Relaxed crystal structures

PuPd7 (Fm-3m), relaxed in r2SCAN:
{"group": "Fm-3m", "cell": {"a": 8.024}, "sites": [["Pu", "4a", 0, 0, 0], ["Pd", "4b", 0.5, 0.5, 0.5], ["Pd", "24d", 0, 0.25, 0.25]]}

CrIr7 (Fm-3m), relaxed in r2SCAN:
{"group": "Fm-3m", "cell": {"a": 7.661}, "sites": [["Cr", "4a", 0, 0, 0], ["Ir", "4b", 0.5, 0.5, 0.5], ["Ir", "24d", 0, 0.25, 0.25]]}

MnIr7 (Fm-3m), relaxed in r2SCAN:
{"group": "Fm-3m", "cell": {"a": 7.671}, "sites": [["Mn", "4a", 0, 0, 0], ["Ir", "4b", 0.5, 0.5, 0.5], ["Ir", "24d", 0, 0.25, 0.25]]}

NpPd7 (Fm-3m), relaxed in r2SCAN:
{"group": "Fm-3m", "cell": {"a": 8.021}, "sites": [["Np", "4a", 0, 0, 0], ["Pd", "4b", 0.5, 0.5, 0.5], ["Pd", "24d", 0, 0.25, 0.25]]}

Pd (Fm-3m), relaxed in r2SCAN:
{"group": "Fm-3m", "cell": {"a": 3.912}, "sites": [["Pd", "4a", 0, 0, 0]]}
